Relaxed structures: P-3m1 MgBr2(0001) on F-43m GaP(111)B

4 cells of MgBr2(0001) on 4 of GaP(111)B, with [1-210] along [10-1]; the film is strained by +0.5% and +0.5% in the plane and +0.2% along its normal. The learned potential PET-MAD placed the film on the substrate, for up to three pairs of terminations. DFT then relaxed up to 6 Å on each side of the interface, with the rest of the substrate held and the rest of the film rigid, and the same atoms of each slab alone.

The interface (24 Br, 32 Ga, 12 Mg and 32 P atoms), relaxed in r2SCAN+rVV10:
100
Lattice="7.6854 0 0 -3.8427 6.6558 0 0 0 56" pbc="T T F"
Ga 1.921 1.27 7.374
Ga 0.139 4.359 7.371
Ga 3.709 4.362 7.371
P -0.211 2.099 7.474
P 4.053 2.099 7.473
P -1.918 5.549 7.542
P 1.922 5.79 7.475
Ga -0.006 2.216 9.865
Ga 3.852 2.216 9.865
Ga 1.924 5.557 9.867
Ga -1.919 5.549 9.953
P 3.851 0.005 10.691
P 7.681 0.006 10.691
P 1.923 3.329 10.68
P 5.765 3.322 10.691
Ga 0 0 13.035
Ga 3.843 0 13.035
Ga -1.921 3.328 13.035
Ga 1.921 3.328 13.035
P 1.921 1.109 13.819
P 5.764 1.109 13.819
P 0 4.437 13.819
P 3.843 4.437 13.819
Ga 1.921 1.109 16.172
Ga 5.764 1.109 16.172
Ga 0 4.437 16.172
Ga 3.843 4.437 16.172
P 0 2.219 16.957
P 3.843 2.219 16.957
P -1.921 5.546 16.957
P 1.921 5.546 16.957
Ga 0 2.219 19.31
Ga 3.843 2.219 19.31
Ga -1.921 5.546 19.31
Ga 1.921 5.546 19.31
P 0 0 20.094
P 3.843 0 20.094
P -1.921 3.328 20.094
P 1.921 3.328 20.094
Ga 0 0 22.447
Ga 3.843 0 22.447
Ga -1.921 3.328 22.447
Ga 1.921 3.328 22.447
P 1.921 1.109 23.232
P 5.764 1.109 23.232
P 0 4.437 23.232
P 3.843 4.437 23.232
Ga 1.947 1.124 25.591
Ga 5.737 1.124 25.591
Ga -0.001 4.437 25.581
Ga 3.842 4.407 25.591
P -0.001 2.209 26.303
P -1.93 5.551 26.303
P 1.929 5.551 26.303
P 3.842 2.218 26.555
Ga -0.001 2.066 28.624
Ga -2.054 5.622 28.624
Ga 2.053 5.622 28.624
Ga 3.841 2.218 29.061
P -1.812 3.391 29.498
P 1.809 3.392 29.498
P -0.001 6.527 29.498
P 3.842 6.655 29.711
Ga -0.002 4.437 30.611
Br 1.949 1.141 33.244
Br 5.746 1.141 33.244
Br 3.848 4.429 33.244
Br 0.005 4.456 33.355
Mg 0.005 0.019 34.678
Mg 3.848 0.081 34.786
Mg 1.98 3.316 34.787
Mg 5.716 3.316 34.787
Br 0.005 2.227 36.231
Br -1.925 5.571 36.231
Br 1.935 5.571 36.231
Br 3.848 2.238 36.318
Br 1.926 1.131 39.491
Br 5.769 1.131 39.491
Br 0.005 4.458 39.491
Br 3.847 4.458 39.491
Mg 0.005 0.021 40.983
Mg 3.848 0.021 40.983
Mg -1.917 3.349 40.983
Mg 1.926 3.349 40.983
Br 0.005 2.24 42.475
Br 3.848 2.24 42.475
Br -1.917 5.568 42.475
Br 1.926 5.568 42.475
Br 1.926 1.13 45.711
Br 5.768 1.13 45.711
Br 0.004 4.458 45.711
Br 3.847 4.458 45.711
Mg 0.002 0.019 47.2
Mg 3.845 0.019 47.2
Mg -1.919 3.347 47.2
Mg 1.924 3.347 47.2
Br 0.004 2.239 48.697
Br 3.847 2.239 48.697
Br -1.917 5.567 48.697
Br 1.926 5.567 48.697

The strained slab of P-3m1 MgBr2(0001) alone (24 Br and 12 Mg atoms), relaxed in r2SCAN+rVV10:
36
Lattice="7.6854 0 0 -3.8427 6.6558 0 0 0 28.8" pbc="T T F"
Br 1.935 1.142 6.696
Br 5.776 1.141 6.694
Br 0.014 4.469 6.694
Br 3.854 4.468 6.693
Mg 0.009 0.034 8.191
Mg 3.853 0.033 8.194
Mg -1.911 3.362 8.19
Mg 1.932 3.362 8.193
Br 0.012 2.251 9.681
Br 3.858 2.251 9.682
Br -1.91 5.578 9.679
Br 1.935 5.579 9.684
Br 1.931 1.141 12.9
Br 5.774 1.141 12.9
Br 0.01 4.469 12.9
Br 3.852 4.469 12.9
Mg 0.01 0.032 14.393
Mg 3.852 0.032 14.393
Mg -1.912 3.36 14.393
Mg 1.931 3.36 14.393
Br 0.01 2.25 15.885
Br 3.852 2.25 15.885
Br -1.912 5.578 15.885
Br 1.931 5.578 15.885
Br 1.931 1.141 19.12
Br 5.773 1.141 19.12
Br 0.009 4.469 19.12
Br 3.852 4.469 19.12
Mg 0.007 0.03 20.609
Mg 3.85 0.03 20.609
Mg -1.914 3.358 20.609
Mg 1.929 3.358 20.609
Br 0.009 2.25 22.107
Br 3.852 2.25 22.107
Br -1.912 5.578 22.107
Br 1.931 5.578 22.107

The interface (24 Br, 32 Ga, 12 Mg and 32 P atoms), relaxed in r2SCAN+rVV10:
100
Lattice="7.6854 0 0 -3.8427 6.6558 0 0 0 57.6" pbc="T T F"
P 3.844 4.443 7.184
Ga 3.846 2.469 8.699
Ga -2.137 5.426 8.705
Ga 2.137 5.429 8.704
P 3.84 0.002 9.169
Ga 0.003 2.227 9.498
P 1.94 3.34 9.793
P 5.75 3.339 9.796
P 3.843 6.647 9.793
Ga 3.841 0.005 11.718
Ga -0.001 0.017 12.129
Ga -1.903 3.321 12.131
Ga 1.908 3.322 12.13
P 1.972 1.081 12.789
P 5.71 1.078 12.788
P 3.844 4.438 12.834
P 0.001 4.501 12.788
Ga 1.921 1.109 15.154
Ga 5.764 1.109 15.154
Ga 0 4.437 15.154
Ga 3.843 4.437 15.154
P 0 2.219 15.938
P 3.843 2.219 15.938
P -1.921 5.546 15.938
P 1.921 5.546 15.938
Ga 0 2.219 18.291
Ga 3.843 2.219 18.291
Ga -1.921 5.546 18.291
Ga 1.921 5.546 18.291
P 0 0 19.076
P 3.843 0 19.076
P -1.921 3.328 19.076
P 1.921 3.328 19.076
Ga 0 0 21.429
Ga 3.843 0 21.429
Ga -1.921 3.328 21.429
Ga 1.921 3.328 21.429
P 1.921 1.109 22.214
P 5.764 1.109 22.214
P 0 4.437 22.214
P 3.843 4.437 22.214
Ga 1.921 1.109 24.567
Ga 5.764 1.109 24.567
Ga 0 4.437 24.567
Ga 3.843 4.437 24.567
P 0 2.219 25.351
P 3.843 2.219 25.351
P -1.921 5.546 25.351
P 1.921 5.546 25.351
Ga -0.001 2.2 27.702
Ga 3.842 2.216 27.724
Ga -1.937 5.552 27.702
Ga 1.934 5.552 27.703
P 3.842 6.653 28.45
P -1.89 3.344 28.502
P 1.888 3.344 28.502
P -0.001 6.616 28.501
Ga 3.841 0.471 30.799
Ga 2.331 3.085 30.8
Ga 5.351 3.085 30.8
Ga 3.841 6.651 30.784
P 1.859 1.069 31.788
P 5.822 1.069 31.788
P 3.841 4.501 31.788
Br 0.001 2.195 34.997
Br 3.844 2.188 34.995
Br -1.912 5.511 34.995
Br 1.914 5.511 34.995
Mg 1.927 1.08 36.485
Mg 5.76 1.08 36.485
Mg 0.001 4.405 36.506
Mg 3.844 4.4 36.484
Br 1.925 3.294 37.986
Br 5.762 3.294 37.986
Br 0.001 6.626 37.987
Br 3.844 6.623 37.97
Br 0 2.178 41.2
Br 3.843 2.178 41.2
Br -1.921 5.506 41.2
Br 1.921 5.506 41.2
Mg 1.921 1.069 42.692
Mg 5.764 1.069 42.692
Mg 0 4.396 42.692
Mg 3.843 4.396 42.692
Br 1.921 3.287 44.184
Br 5.764 3.287 44.184
Br 0 6.615 44.184
Br 3.843 6.615 44.184
Br -0.001 2.178 47.419
Br 3.842 2.178 47.419
Br -1.922 5.506 47.419
Br 1.921 5.506 47.419
Mg 1.919 1.067 48.908
Mg 5.762 1.067 48.908
Mg -0.002 4.395 48.908
Mg 3.84 4.395 48.908
Br 1.921 3.287 50.406
Br 5.764 3.287 50.406
Br 0 6.614 50.406
Br 3.842 6.614 50.406
